Relaxed structures from a DFT study of interstitial H in amorphous In-Ga-Zn oxide (In:Ga:Zn = 1:2:1)

They can include metastable forms and reference structures, such as a clean host or a free molecule. Learned potentials proposed many of the starting structures, and made any amorphous part.

A periodic cell (Ga36HIn18O99Zn18, charge -1), relaxed in r2SCAN:
172
Lattice="12.9681 0 0 0 12.9681 0 0 0 12.9681" pbc="T T T"
Ga 5.72 10.527 0.006
O 12.928 1.619 0.086
Ga 11.498 8.487 0.134
Ga 1.182 6.278 0.221
O 2.655 7.488 0.226
In 8.279 12.793 0.265
O 12.723 4.94 0.428
O 5.182 5.185 0.52
O 11.568 10.336 0.454
H 4.887 2.648 0.554
O 2.271 12.853 0.566
Zn 2.556 3.425 0.728
Ga 8.835 9.872 0.765
In 11.007 1.575 0.91
O 12.957 7.669 0.91
O 9.776 8.289 0.867
O 4.12 2.216 0.951
O 6.998 9.605 0.964
O 4.853 11.845 0.967
O 7.601 3.644 1.165
Ga 9.198 6.552 1.198
O 1.908 10.171 1.234
O 2.212 5.193 1.37
Zn 3.771 6.411 1.389
Ga 0.913 0.773 1.492
O 9.148 1.205 1.688
O 7.442 6.66 1.677
Ga 6.545 5.082 1.754
Ga 0.079 4.098 2.036
Ga 0.886 8.883 2.006
O 11.993 12.901 1.998
O 1.298 2.557 2.18
Ga 6.226 12.635 2.152
O 11.481 3.105 2.291
Zn 6.399 8.226 2.267
O 9.506 10.845 2.272
Ga 11.399 11.136 2.275
O 10.361 5.858 2.384
In 2.974 11.615 2.358
Ga 7.99 2.341 2.474
O 6.42 1.489 2.687
O 4.638 7.546 2.712
Zn 4.546 1.932 2.905
O 12.364 9.623 2.91
O 1.317 12.744 3.038
O 4.376 0.029 3.191
O 1.772 7.882 3.281
O 6.262 4.804 3.541
O 0.564 4.728 3.734
O 6.729 11.743 3.726
O 3.653 3.362 3.753
Ga 3.482 8.429 3.831
O 8.86 3.147 3.872
O 7.365 8.761 3.854
O 3.618 10.296 3.888
Ga 12.702 0.155 3.984
Ga 10.718 2.905 3.957
Ga 10.669 6.138 4.117
In 8.424 10.618 4.125
In 1.71 2.98 4.29
Zn 0.71 6.624 4.272
O 11.626 11.574 4.369
O 11.241 1.249 4.489
Ga 4.861 4.326 4.683
O 11.864 7.417 4.726
Ga 11.733 9.534 4.674
O 11.097 4.448 4.957
In 5.157 12.366 5.004
O 0.888 1.247 5.134
O 9.121 6.401 5.124
O 9.92 9.417 5.1
In 7.756 4.333 5.173
Ga 7.675 7.632 5.208
O 6.02 3.16 5.568
O 3.359 8.284 5.705
Zn 10.543 12.761 5.753
Zn 3.074 10.201 5.85
O 4.145 5.388 6
O 3.831 0.774 6.071
O 6.916 6.145 6.091
O 8.822 11.538 6.142
O 1.766 11.559 6.123
Ga 2.066 0.444 6.312
O 1.595 3.66 6.31
O 0.837 6.394 6.273
O 12.748 9.514 6.252
In 12.65 4.513 6.39
O 9.435 1.259 6.598
Zn 2.749 6.71 6.636
O 4.953 10.714 6.568
O 6.23 0.243 6.679
O 7.619 8.791 6.67
Ga 9.22 9.756 6.875
O 8.851 4.095 6.981
In 12.283 7.632 7.08
Ga 0.254 11.124 7.091
Ga 5.488 5.811 7.239
In 5.369 2.22 7.284
In 9.314 6.212 7.283
O 11.681 12.068 7.272
Ga 10.059 2.703 7.433
O 11.905 2.788 7.445
Zn 5.831 9.101 7.376
O 10.205 8.134 7.601
In 8.155 0.075 7.657
O 11.391 5.674 7.677
Ga 5.329 12.013 7.837
Ga 2.441 3.922 7.901
O 1.283 0.561 7.996
O 5.213 7.387 8.098
O 5.919 4.343 8.178
O 3.674 2.654 8.399
O 2.695 5.689 8.381
Ga 0.158 1.912 8.59
O 9.266 10.353 8.666
O 6.928 1.849 8.784
O 1.044 10.89 8.793
Zn 10.723 11.757 8.878
O 6.832 12.013 8.975
O 4.027 12.302 9.009
In 7.655 3.879 9.126
O 12.615 8.233 9.117
O 1.159 3.39 9.171
O 9.678 3.047 9.272
O 8.866 5.728 9.309
O 9.393 0.04 9.428
Zn 10.675 4.78 9.372
O 5.803 9.581 9.43
Ga 2.214 12.274 9.49
In 10.354 8.702 9.72
Ga 5.313 7.864 9.926
Ga 0.277 9.796 10.049
O 12.17 1.482 10.14
Ga 2.898 5.988 10.191
In 7.727 10.403 10.232
O 11.454 10.5 10.302
O 3.507 7.712 10.359
In 6.5 0.633 10.484
O 1.957 0.806 10.54
In 3.279 2.506 10.465
Zn 12.707 6.852 10.55
Zn 4.572 10.843 10.463
O 8.484 8.486 10.567
In 10.078 1.506 10.704
O 11.908 4.995 10.728
O 4.044 4.657 10.784
Zn 0.586 4.051 11.04
O 6.261 6.712 10.981
O 2.763 11.17 10.973
Zn 8.279 6.639 11.057
O 7.071 4.071 11.224
O 1.351 6.002 11.232
O 4.778 1.325 11.345
O 11.273 7.796 11.438
Ga 0.384 0.844 11.459
O 1.091 9.144 11.522
O 6.337 11.533 11.482
Ga 5.578 5.14 11.659
O 0.002 12.028 11.717
O 7.979 1.467 11.756
O 1.945 3.096 11.926
Ga 2.885 8.716 11.871
Ga 11.175 11.441 11.975
O 4.598 9.418 12.068
O 9.087 10.862 12.165
O 10.394 0.136 12.342
O 10.1 3.014 12.33
Ga 8.252 3.313 12.431
Zn 10.997 4.83 12.481
O 9.2 5.649 12.531
Zn 1.54 11.143 12.524
Zn 3.94 0.408 12.789

A periodic cell (Ga36HIn18O99Zn18, charge -1), relaxed in HSE06:
172
Lattice="12.9681 0 0 0 12.9681 0 0 0 12.9681" pbc="T T T"
Ga 5.727 10.53 0.003
O 12.92 1.609 0.08
Ga 11.493 8.5 0.144
Ga 1.183 6.278 0.23
O 2.656 7.482 0.222
In 8.282 12.784 0.267
O 12.717 4.952 0.443
H 4.877 2.656 0.547
O 5.207 5.199 0.507
O 11.567 10.346 0.469
O 2.275 12.858 0.576
Zn 2.537 3.418 0.715
Ga 8.832 9.883 0.784
In 11.004 1.571 0.904
O 4.117 2.22 0.942
O 12.962 7.687 0.9
O 9.777 8.304 0.88
O 6.996 9.602 0.965
O 4.871 11.85 0.97
O 7.595 3.626 1.157
Ga 9.201 6.571 1.217
O 1.9 10.179 1.247
O 2.222 5.19 1.355
Zn 3.78 6.407 1.377
Ga 0.909 0.773 1.485
O 9.142 1.222 1.665
Ga 6.555 5.072 1.749
O 7.449 6.647 1.711
Ga 0.064 4.09 2.034
Ga 0.878 8.893 2.013
O 11.978 12.911 2.004
O 1.282 2.557 2.175
Ga 6.244 12.62 2.155
O 11.465 3.103 2.284
Zn 6.403 8.222 2.284
O 9.507 10.841 2.297
Ga 11.395 11.144 2.291
O 10.344 5.883 2.42
In 2.967 11.617 2.365
Ga 7.986 2.338 2.479
O 6.427 1.469 2.693
O 4.634 7.542 2.715
Zn 4.544 1.912 2.883
O 12.361 9.632 2.924
O 1.3 12.734 3.02
O 4.376 0.01 3.204
O 1.759 7.874 3.275
O 6.249 4.735 3.517
O 0.567 4.725 3.717
O 6.742 11.744 3.738
O 3.649 3.312 3.788
Ga 3.466 8.417 3.822
O 8.855 3.147 3.877
O 7.383 8.761 3.866
O 3.592 10.275 3.865
Ga 12.704 0.164 3.98
Ga 10.716 2.913 3.955
Ga 10.662 6.146 4.146
In 8.427 10.611 4.137
In 1.697 2.995 4.286
Zn 0.694 6.621 4.275
O 11.631 11.588 4.369
O 11.264 1.272 4.503
Ga 4.856 4.307 4.682
O 11.859 7.423 4.742
Ga 11.734 9.541 4.685
O 11.113 4.451 4.958
In 5.194 12.402 5.005
O 0.93 1.241 5.108
O 9.927 9.431 5.116
In 7.743 4.318 5.182
O 9.132 6.413 5.179
Ga 7.678 7.625 5.215
O 6.015 3.161 5.587
O 3.349 8.278 5.693
Zn 3.096 10.21 5.826
Zn 10.553 12.768 5.762
O 4.127 5.357 6.002
O 6.855 6.132 5.991
O 3.849 0.71 6.125
O 1.763 11.548 6.128
O 8.815 11.529 6.149
Ga 2.072 0.426 6.307
O 1.573 3.667 6.308
O 0.823 6.394 6.28
O 12.74 9.517 6.263
In 12.642 4.514 6.409
O 4.974 10.736 6.55
O 9.427 1.252 6.607
Zn 2.742 6.705 6.633
O 6.249 0.276 6.684
O 7.627 8.77 6.681
Ga 9.219 9.748 6.882
O 8.861 4.105 6.971
In 12.293 7.643 7.091
Ga 0.259 11.124 7.099
Ga 5.489 5.807 7.204
In 5.391 2.249 7.313
In 9.358 6.206 7.301
O 11.683 12.057 7.276
Ga 10.046 2.699 7.433
Zn 5.835 9.114 7.367
O 11.889 2.796 7.457
O 10.219 8.136 7.626
In 8.155 0.059 7.652
O 11.408 5.679 7.692
Ga 5.308 12.052 7.81
Ga 2.433 3.924 7.893
O 1.271 0.567 7.977
O 5.224 7.379 8.07
O 5.955 4.361 8.159
O 3.684 2.677 8.401
O 2.689 5.684 8.387
Ga 0.154 1.908 8.586
O 9.257 10.356 8.668
O 6.914 1.865 8.808
O 1.04 10.903 8.804
Zn 10.72 11.76 8.88
O 6.813 12.021 8.963
O 4.015 12.272 8.995
In 7.659 3.887 9.141
O 12.627 8.242 9.118
O 1.147 3.392 9.152
O 9.666 3.043 9.268
O 8.873 5.721 9.304
O 9.392 0.054 9.411
Zn 10.68 4.761 9.379
O 5.805 9.562 9.421
Ga 2.215 12.279 9.497
In 10.359 8.726 9.728
Ga 5.325 7.838 9.893
O 12.157 1.479 10.132
Ga 0.275 9.801 10.052
Ga 2.903 5.976 10.194
In 7.708 10.393 10.211
O 11.456 10.51 10.305
O 3.532 7.691 10.363
In 6.489 0.619 10.474
O 1.925 0.827 10.508
In 3.275 2.498 10.459
Zn 4.567 10.83 10.451
Zn 12.705 6.861 10.556
O 8.496 8.504 10.565
In 10.075 1.5 10.694
O 11.904 5.006 10.736
O 4.055 4.653 10.78
Zn 0.593 4.065 11.014
O 6.274 6.699 10.956
O 2.778 11.226 10.989
Zn 8.293 6.653 11.059
O 7.083 4.064 11.229
O 1.355 6.01 11.232
O 4.764 1.303 11.321
O 11.292 7.843 11.435
Ga 0.366 0.836 11.45
O 1.134 9.167 11.502
O 6.348 11.515 11.467
Ga 5.59 5.139 11.65
O 12.963 12.026 11.726
O 7.96 1.434 11.751
O 1.95 3.106 11.902
Ga 2.903 8.693 11.869
Ga 11.168 11.443 11.989
O 4.587 9.44 12.069
O 9.098 10.871 12.192
O 10.393 0.145 12.331
O 10.075 3.007 12.314
Ga 8.226 3.249 12.431
Zn 10.986 4.824 12.482
O 9.225 5.702 12.546
Zn 1.546 11.143 12.525
Zn 3.945 0.391 12.786

A periodic cell (Ga36In18O99Zn18), relaxed in r2SCAN:
171
Lattice="12.9681 0 0 0 12.9681 0 0 0 12.9681" pbc="T T T"
Ga 6.2 10.976 0.021
O 12.964 1.411 0.113
Ga 1.209 6.245 0.19
O 2.59 7.62 0.172
O 12.781 4.889 0.392
O 11.77 10.158 0.392
Zn 2.83 3.491 0.541
O 5.226 5.318 0.497
O 2.4 12.818 0.558
O 6.994 9.457 0.696
O 4.184 2.168 0.754
Ga 8.837 9.695 0.823
O 9.852 8.168 0.87
In 11.058 1.46 0.959
O 12.944 7.575 0.951
O 7.633 3.674 1.158
O 2.352 5.214 1.225
Ga 9.245 6.44 1.177
O 6.978 12.215 1.152
Zn 3.8 6.526 1.27
O 1.771 10.191 1.321
Ga 1.225 0.986 1.414
O 9.088 1.133 1.563
Ga 6.551 5.082 1.742
O 7.5 6.638 1.66
Ga 0.12 4.075 2.005
Ga 0.795 8.848 2.038
O 1.463 2.689 2.094
Zn 6.398 8.2 2.123
Ga 11.289 10.909 2.057
O 11.69 12.669 2.131
O 11.629 2.938 2.338
O 10.432 5.701 2.311
Ga 8.051 2.359 2.402
O 9.444 10.643 2.353
In 2.805 11.63 2.4
Zn 4.553 2.045 2.582
O 4.602 7.681 2.622
Ga 6.308 12.842 2.663
O 1.215 12.885 2.938
O 4.44 12.906 2.938
O 6.476 1.661 2.958
O 12.291 9.635 2.973
O 1.75 7.956 3.365
O 6.285 4.904 3.554
O 3.73 3.365 3.712
O 0.616 4.746 3.679
O 7.34 8.74 3.721
O 8.916 3.176 3.789
Ga 3.484 8.504 3.805
Ga 12.527 0.104 3.879
O 3.518 10.387 3.949
Ga 10.744 2.842 3.963
Ga 10.686 6.059 4.044
O 6.676 11.808 4.111
In 1.786 2.984 4.236
In 8.339 10.581 4.193
Zn 0.69 6.615 4.265
O 11.024 1.121 4.436
Ga 4.892 4.338 4.669
O 11.827 7.355 4.707
Ga 11.682 9.566 4.714
O 11.131 4.397 4.919
O 11.953 11.578 4.908
O 0.654 1.372 4.992
O 9.086 6.339 4.966
In 4.857 12.36 5.049
In 7.796 4.35 5.09
Ga 7.705 7.631 5.094
O 9.875 9.427 5.121
O 3.527 0.851 5.646
O 6.06 3.255 5.62
O 3.549 8.329 5.731
Zn 2.861 10.191 5.888
Zn 10.498 12.798 5.878
O 4.25 5.499 5.958
Ga 1.83 0.48 6.079
O 1.626 11.586 6.146
O 7.036 6.212 6.209
O 8.785 11.554 6.177
O 1.633 3.673 6.26
In 12.671 4.495 6.344
O 0.855 6.407 6.27
O 12.706 9.431 6.263
O 7.418 8.942 6.42
O 9.312 1.279 6.618
Zn 2.754 6.653 6.581
O 4.731 10.752 6.576
O 5.883 0.306 6.797
Zn 5.454 8.94 6.755
O 8.806 4.096 6.949
Ga 9.081 9.739 6.873
Ga 12.92 11.18 6.863
In 12.169 7.575 7.027
In 9.202 6.185 7.216
Ga 5.532 5.884 7.276
In 5.451 2.381 7.363
Ga 9.995 2.714 7.416
O 11.847 2.78 7.367
O 10.008 8.098 7.53
O 11.557 12.211 7.484
In 7.98 0.072 7.583
O 11.329 5.652 7.571
O 1.228 0.682 7.845
Ga 2.447 3.862 7.88
Ga 5.127 11.959 7.934
O 5.267 7.532 8.089
O 5.902 4.432 8.269
O 3.661 2.563 8.361
O 2.809 5.617 8.354
Ga 0.063 1.96 8.538
O 7.028 1.915 8.724
O 9.148 10.31 8.653
O 0.847 10.908 8.686
O 6.68 11.939 8.913
O 12.385 8.231 9.02
Zn 10.507 11.767 8.977
O 1.133 3.374 9.109
O 3.728 11.952 9.051
Ga 1.935 12.369 9.07
In 7.691 3.944 9.155
O 9.722 3.112 9.254
Zn 10.703 4.869 9.326
O 8.884 5.772 9.303
O 9.175 0.097 9.477
In 10.264 8.612 9.683
Ga 5.286 7.893 9.932
Ga 0.126 9.824 9.97
O 12.202 1.443 10.115
In 7.592 10.342 10.111
Ga 2.95 5.864 10.182
O 5.595 9.663 10.196
O 11.307 10.454 10.297
In 6.728 0.693 10.427
In 3.298 2.347 10.447
O 3.5 7.614 10.397
O 1.967 0.551 10.498
Zn 12.713 6.894 10.525
O 8.427 8.508 10.618
In 10.123 1.574 10.655
O 11.968 4.972 10.664
O 4.04 4.524 10.836
Zn 4.244 11.012 10.755
O 6.229 6.655 10.903
O 4.82 1.085 11.037
Zn 0.626 4.009 11.007
Zn 8.245 6.638 11.06
O 7.107 4.072 11.219
O 1.395 5.928 11.209
O 2.518 10.327 11.15
O 0.576 8.655 11.312
Ga 0.388 0.729 11.422
O 11.053 7.546 11.401
O 7.104 11.818 11.541
Ga 5.59 5.084 11.647
Ga 2.413 8.575 11.618
O 0.062 11.871 11.623
O 8.107 1.603 11.74
O 1.906 2.913 11.861
Ga 11.237 11.333 11.986
O 10.596 0.144 12.208
O 10.231 2.993 12.378
Ga 8.396 3.485 12.439
Zn 11.075 4.81 12.41
O 9.168 5.503 12.501
O 9.371 10.847 12.466
Zn 1.59 11.204 12.623
O 4.523 11.47 12.684
Zn 4.139 0.483 12.784
In 8.578 12.811 12.908
Ga 11.539 8.333 12.963
